Relaxed structures from a DFT study of these cases:
- rutile TiO2 with 2 Ga for Ti and 2 interstitial H in 8 formula units; lowest arrangement found, stress-free
- anatase TiO2 with 2 Ga for Ti and 2 interstitial H in 8 formula units; lowest arrangement found, stress-free

They can include metastable forms, forms that only their symmetry keeps from distorting, and reference structures, such as a clean host or a free molecule. Many lattices were held, and may come from another functional. Learned potentials proposed many of the starting structures, and made any amorphous part.

A crystal, started in the rutile structure (2 Ga, 2 H, 16 O and 6 Ti atoms), loosely relaxed in PBEsol with the lattice free:
26
Lattice="4.5596 4.7945 0.009 4.4367 -4.6703 -0.0019 -4.5028 -0.0693 -5.8949" pbc="T T T"
O -1.265 3.131 -5.873
Ti -0.058 4.531 -5.88
O 0.952 -0.825 -4.415
O -0.979 0.831 -4.439
O 3.567 0.824 -4.431
Ga 2.31 2.345 -4.438
O 1.045 3.868 -4.425
Ti 2.211 -2.24 -4.308
O 1.19 -3.156 -2.959
Ti 4.594 0.022 -2.967
Ti 0.076 0.215 -2.952
O 1.312 1.545 -2.961
O 3.194 -1.507 -2.934
H 4.214 2.578 -2.933
O 3.399 3.162 -2.949
O 3.475 -3.871 -1.481
O 0.963 -0.833 -1.483
O 5.472 -0.761 -1.495
O 3.546 0.865 -1.485
Ga 2.268 2.369 -1.472
Ti 2.237 -2.284 -1.393
O 5.583 -3.056 -0.001
H 4.768 -2.462 -0.025
O 3.297 -1.537 -0.04
Ti 4.506 0.175 -0.039
O 5.803 1.58 -0.04

A crystal, started in the rutile structure (2 Ga, 2 H, 16 O and 6 Ti atoms), loosely relaxed in PBEsol with the lattice free:
26
Lattice="4.735 4.7071 -0.0117 4.5733 -4.546 -0.0024 -4.6451 -0.0746 -5.8863" pbc="T T T"
O 3.136 -1.175 -5.89
Ti -4.429 0.016 -5.85
O -3.14 1.352 -5.848
O 0.898 -0.891 -4.407
O -0.867 0.935 -4.424
O 3.837 0.953 -4.418
Ga 2.402 2.307 -4.438
O 1.018 3.712 -4.41
Ti 2.197 -2.302 -4.286
Ti 4.567 -0.098 -2.953
O 1.348 -3.168 -2.913
O 3.208 -1.38 -2.949
Ti 0.137 0.226 -2.941
O 1.485 1.438 -2.948
H 4.227 2.577 -2.926
O 3.454 3.197 -2.947
O 3.741 -3.627 -1.465
O 0.918 -0.886 -1.467
O 5.537 -0.829 -1.482
O 3.784 0.964 -1.483
Ga 2.373 2.347 -1.461
Ti 2.223 -2.357 -1.37
O 3.213 -1.345 -0.022
H 7.172 -0.314 -0.019
Ti 4.519 0.006 -0.026
O 6.152 1.407 -0.035

A crystal, started in the rutile structure (2 Ga, 2 H, 16 O and 6 Ti atoms), loosely relaxed in PBEsol with the lattice free:
26
Lattice="4.4895 4.7067 0.0044 4.4997 -4.717 0.0012 -4.4982 0.0031 -5.9196" pbc="T T T"
O 1.185 -3.169 -5.897
O -1.1 -1.609 -5.916
O 1.055 -0.778 -4.451
O -0.954 0.828 -4.454
O 0.97 3.891 -4.457
Ti 2.109 -2.426 -4.428
H 2.563 0.127 -4.437
O 3.375 0.723 -4.431
Ga 2.253 2.43 -4.413
O 1.257 -3.246 -3.015
O 3.235 -1.537 -2.999
Ti 0.015 0.117 -2.964
Ti 4.539 -0.185 -2.896
O 1.283 1.515 -2.921
O 3.237 3.205 -2.924
O 3.577 -3.919 -1.472
Ga 2.274 -2.403 -1.532
O 1.006 -0.858 -1.491
O 3.552 0.818 -1.472
Ti 2.362 2.371 -1.523
O 5.475 -0.846 -1.447
Ti 4.567 4.546 -0.091
H 4.194 -2.229 -0.013
Ti 4.591 0.213 0.002
O 5.81 1.558 -0.005
O 3.213 3.152 -0.005

A crystal, started in the rutile structure (GaTi3HO8), loosely relaxed in PBEsol with the lattice free:
{"group": "Cm", "cell": {"a": 9.019, "b": 11.794, "c": 6.422, "beta": 132.68}, "sites": [["Ga", "2a", 0.1113, 0.5, 0.4983], ["Ga", "2a", 0.1178, 0, 0.4942], ["H", "4b", 0.3436, 0.1257, 0.5237], ["O", "2a", 0.0924, 0, 0.1616], ["O", "2a", 0.1003, 0.5, 0.1791], ["O", "2a", 0.1323, 0, 0.8115], ["O", "2a", 0.139, 0.5, 0.8292], ["O", "4b", 0.0959, 0.2507, 0.1719], ["O", "4b", 0.1353, 0.2496, 0.8162], ["O", "4b", 0.3094, 0.3727, 0.671], ["O", "4b", 0.32, 0.1257, 0.6559], ["O", "4b", 0.4114, 0.1263, 0.3234], ["O", "4b", 0.4236, 0.3729, 0.3216], ["Ti", "4b", 0.0896, 0.1237, 0.9618], ["Ti", "4b", 0.0964, 0.2589, 0.4805], ["Ti", "4b", 0.1423, 0.3762, 0.0315]]}

A crystal, started in the rutile structure (2 Ga, 2 H, 16 O and 6 Ti atoms), loosely relaxed in PBEsol with the lattice free:
26
Lattice="4.5741 4.5831 -0.0021 4.6902 -4.6995 -0.0104 -4.6241 0.0529 -5.8889" pbc="T T T"
Ti 4.503 -0.126 -5.777
H -0.268 1.793 -4.451
Ti 2.064 -2.329 -4.432
O 0.872 -0.961 -4.442
O 3.698 0.802 -4.417
O -0.872 1.006 -4.442
Ti 2.274 2.351 -4.444
O 0.798 3.632 -4.441
O 1.396 -3.307 -2.955
O 3.196 -1.543 -2.978
Ga 0.003 -0.052 -2.952
O 1.381 1.384 -2.974
O 3.174 3.161 -2.973
Ti 4.464 -0.143 -2.871
O 3.765 -3.876 -1.473
Ti 2.406 -2.633 -1.476
O 5.537 -1.027 -1.537
O 1.059 -0.884 -1.468
O 3.594 0.769 -1.516
Ti 2.19 2.321 -1.522
H 1.842 -0.273 -1.431
O 6.028 -3.339 -0.034
O 3.214 -1.521 -0.021
Ga 4.6 -0.124 -0.044
O 6.003 1.29 -0.02
O 3.149 3.142 -0.015

A crystal, started in the rutile structure (2 Ga, 2 H, 16 O and 6 Ti atoms), relaxed in PBEsol with the lattice free:
26
Lattice="4.583 4.7999 0.0075 4.4437 -4.6586 0.0016 -4.5192 -0.0744 -5.8949" pbc="T T T"
O 1.119 -3.139 -5.853
O -1.274 3.201 -5.857
Ti 4.42 -0.033 -5.85
Ti 2.081 -2.297 -4.501
O 0.926 -0.786 -4.401
O -0.98 0.864 -4.418
O 3.554 0.868 -4.395
Ga 2.28 2.393 -4.414
O 1.021 3.894 -4.402
O 1.159 -3.126 -2.953
O 3.156 -1.489 -2.936
Ti 4.422 -0.095 -2.934
Ti 0.055 0.244 -2.941
O 1.297 1.573 -2.935
H 4.178 2.592 -2.92
O 3.383 3.2 -2.926
Ti 2.102 -2.337 -1.574
O 3.466 -3.816 -1.461
O 0.955 -0.812 -1.456
O 5.449 -0.726 -1.464
O 3.544 0.904 -1.466
Ga 2.244 2.408 -1.449
H 4.135 -2.137 -0.009
O 3.328 -1.535 -0.001
Ti 4.563 0.278 -0.021
O 5.827 1.647 -0.017

A crystal, started in the rutile structure (2 Ga, 2 H, 16 O and 6 Ti atoms), relaxed in r2SCAN+rVV10 with the lattice free:
26
Lattice="4.5794 4.7814 0.0059 4.4456 -4.6458 0.0023 -4.5178 -0.0702 -5.907" pbc="T T T"
O 1.143 -3.142 -5.87
O -1.203 -1.592 -5.901
Ti 4.429 -0.032 -5.858
O -1.275 3.192 -5.878
Ti 2.094 -2.296 -4.514
O 0.926 -0.788 -4.413
O -0.973 0.866 -4.425
O 3.556 0.874 -4.407
Ga 2.27 2.379 -4.421
O 1.021 3.876 -4.413
O 1.174 -3.131 -2.96
O 3.157 -1.482 -2.943
Ti 4.428 -0.091 -2.937
Ti 0.064 0.237 -2.944
O 1.302 1.566 -2.94
H 4.146 2.599 -2.93
O 3.366 3.196 -2.935
Ti 2.107 -2.341 -1.579
O 3.474 -3.799 -1.464
O 0.953 -0.815 -1.463
O 5.448 -0.734 -1.467
O 3.547 0.906 -1.47
Ga 2.24 2.395 -1.452
H 4.103 -2.114 -0.007
Ti 4.562 0.274 -0.02
O 5.828 1.637 -0.014

A crystal, started in the rutile structure (2 Ga, 2 H, 16 O and 6 Ti atoms), relaxed in LDA with the lattice free:
26
Lattice="4.5055 4.7486 0.0039 4.387 -4.6264 0.0013 -4.4495 -0.0629 -5.8475" pbc="T T T"
O 1.076 -3.095 -5.811
Ti 4.385 -0.021 -5.806
O -1.249 3.166 -5.817
Ti 2.086 -2.261 -4.46
O 0.921 -0.768 -4.368
O -1 0.843 -4.384
O 3.481 0.846 -4.364
Ga 2.246 2.371 -4.379
O 1.02 3.874 -4.37
O 1.11 -3.09 -2.928
O 3.117 -1.494 -2.922
Ti 4.368 -0.077 -2.914
Ti 0.043 0.228 -2.918
O 1.257 1.571 -2.917
H 4.153 2.549 -2.9
O 3.346 3.157 -2.905
Ti 2.079 -2.332 -1.55
O 5.381 -0.719 -1.453
O 3.462 0.877 -1.458
O 3.396 -3.8 -1.45
O 0.955 -0.792 -1.449
Ga 2.203 2.385 -1.444
H 4.123 -2.145 -0.008
O 3.3 -1.543 -0.005
Ti 4.477 0.252 -0.021
O 5.715 1.634 -0.013
